Relaxed point defects in Cu2CdSiSe4 (Pmn21)

Each is one defect in a periodic cell, named by the atoms that it adds and removes. Nearby atoms may have rearranged, and its site needn't be the most stable one. Unless it was free, the lattice is the bulk crystal's, which may come from another functional.

One interstitial O atom (Cd6Cu12OSe24Si6), loosely relaxed in HSE06:
49
Lattice="0 6.8092 -6.5691 8.0161 0 -6.5691 -8.0161 -6.8092 -6.5691" pbc="T T T"
Cu -2.043 -1.065 -16.486
Se -0.043 -2.353 -15.98
Se 1.763 1.121 -15.545
Se -1.858 1.086 -15.352
Cd 0 -2.33 -13.356
Si -3.952 -2.241 -13.061
Cu 1.97 1.107 -13.113
Si 3.98 4.612 -13.084
Cu -2.032 1.085 -12.957
Se 0.041 -4.892 -12.727
Se 3.953 2.408 -12.507
Se -5.772 -1.141 -12.253
Se 5.813 5.732 -12.32
Se -2.118 -1.205 -12.175
Se 2.119 -1.175 -12.227
Se 0 1.997 -12.012
O -0.386 -4.211 -11.087
Cd 3.932 2.444 -9.874
Cd -3.926 -4.428 -9.837
Cu -5.999 -1.163 -9.841
Cu 1.937 -1.183 -9.806
Cd -4.049 2.421 -9.755
Cu 2.018 5.646 -9.76
Cu -1.97 -1.221 -9.739
Si -0.012 2.19 -9.749
Si -0.087 -4.488 -9.525
Se 6.127 1.098 -9.198
Se 0.009 4.407 -9.173
Se -6.217 -5.655 -9.039
Se -1.862 1.11 -8.957
Se 0.001 -2.312 -8.877
Se 1.821 1.109 -8.95
Se -4.045 -2.019 -8.755
Se 3.976 -1.958 -8.778
Se 4.048 4.814 -8.76
Cu 5.956 1.126 -6.834
Cu -5.837 -5.711 -6.637
Cu -2.049 1.208 -6.559
Si -4.04 -2.228 -6.483
Cu 2.057 1.172 -6.547
Cd 0.01 4.452 -6.519
Cd -0.021 -2.334 -6.273
Se 4.065 2.358 -5.92
Se -3.991 -4.413 -5.831
Se -2.269 -1.063 -5.661
Se 2.222 -1.077 -5.602
Se 0.017 1.995 -5.592
Cu -1.987 -1.256 -3.277
Si -0.032 2.225 -3.33

One interstitial O atom (Cd6Cu12OSe24Si6, charge -1, atomic moments summing to 0.9 μB), loosely relaxed in HSE06:
49
Lattice="0 6.8092 -6.5691 8.0161 0 -6.5691 -8.0161 -6.8092 -6.5691" pbc="T T T"
Cu -2.003 -1.137 -16.428
Se -0.008 -2.367 -15.816
Se -1.862 1.108 -15.478
Se 1.79 1.067 -15.479
Cd 0.149 -2.448 -13.121
Si -4.01 -2.154 -13.084
Cu -1.822 1.043 -13.08
Cu 2.079 1.22 -13.073
Si 3.978 4.625 -13.065
Se 4.075 2.427 -12.466
Se -5.819 -0.948 -12.31
Se 5.772 5.785 -12.259
Se -2.12 -1.214 -12.247
Se -3.702 2.281 -12.229
Se 2.158 -0.991 -12.13
Se -0.042 -4.9 -11.975
Se 0.084 2.07 -12.027
Cu -5.967 -1.194 -9.884
Cd -4.057 -4.348 -9.775
Cu -1.901 -1.22 -9.831
Si 0.011 2.208 -9.758
Cd 4.037 2.373 -9.822
Cu 1.971 5.557 -9.847
Si -0.02 -4.623 -9.731
Cu 2.029 -1.158 -9.744
Cd -3.992 2.339 -9.621
Se 0.045 -2.43 -9.111
Se -0.039 4.411 -9.145
Se -1.759 1.049 -8.908
Se 1.841 1.139 -8.916
Se 6.205 1.102 -8.938
Se 4.045 -2 -8.758
Se -3.955 -1.941 -8.799
Se 4.007 4.813 -8.789
O -5.85 -3.493 -7.105
Cu -5.794 -5.354 -6.573
Si -4.556 -2.569 -6.638
Cd -0.224 -2.292 -6.45
Cu -1.993 1.008 -6.485
Cu 1.961 1.163 -6.501
Cu 5.922 1.281 -6.535
Cd -0.029 4.518 -6.493
Se 3.919 2.463 -5.873
Se -2.433 -1.205 -5.721
Se 2.129 -1.136 -5.678
Se -0.034 2.074 -5.511
Cu -1.985 -1.142 -3.384
Si -0.013 2.234 -3.236
Se 1.788 1.04 -2.477

One interstitial O atom (Cd6Cu12OSe24Si6, charge -2), loosely relaxed in HSE06:
49
Lattice="0 6.8092 -6.5691 8.0161 0 -6.5691 -8.0161 -6.8092 -6.5691" pbc="T T T"
Cu -2.045 -1.114 -16.424
Se -0.045 -2.353 -15.858
Se -1.865 1.118 -15.457
Se 1.804 1.067 -15.481
Cd 0.139 -2.405 -13.131
Si -4.024 -2.203 -13.057
Cu 2.082 1.223 -13.08
Si 3.993 4.622 -13.065
Cu -1.869 1.086 -13.048
Se 4.087 2.425 -12.467
Se -2.131 -1.203 -12.262
Se -5.826 -1.052 -12.285
Se 5.795 5.767 -12.262
Se 2.184 -0.961 -12.079
Se -0.01 -4.872 -11.957
Se 0.089 2.072 -12.026
Cu -5.956 -1.227 -9.866
Cu -1.87 -1.215 -9.85
Cd -4.075 -4.331 -9.752
Si 0.022 2.215 -9.76
Cd 4.064 2.363 -9.823
Cu 1.974 5.591 -9.846
Si -0.017 -4.628 -9.722
Cu 2.037 -1.16 -9.705
Cd -3.987 2.354 -9.708
Se 0.057 -2.433 -9.083
Se -0.023 4.41 -9.133
Se -6.214 -5.756 -9.029
Se -1.757 1.065 -8.923
Se 6.229 1.107 -8.931
Se 1.854 1.152 -8.908
Se 4.071 -2.004 -8.756
Se -3.915 -1.914 -8.8
Se 3.993 4.784 -8.769
O -5.978 -3.37 -7.237
Si -4.677 -2.579 -6.695
Cu -5.915 -5.457 -6.543
Cu -1.979 1.01 -6.506
Cu 1.995 1.163 -6.496
Cu 5.991 1.262 -6.527
Cd -0.005 4.468 -6.473
Cd -0.239 -2.281 -6.424
Se 3.974 2.406 -5.864
Se -3.794 -4.507 -5.719
Se -2.421 -1.178 -5.711
Se 2.143 -1.148 -5.68
Se -0.014 2.031 -5.508
Cu -1.955 -1.13 -3.388
Si 0.019 2.238 -3.234
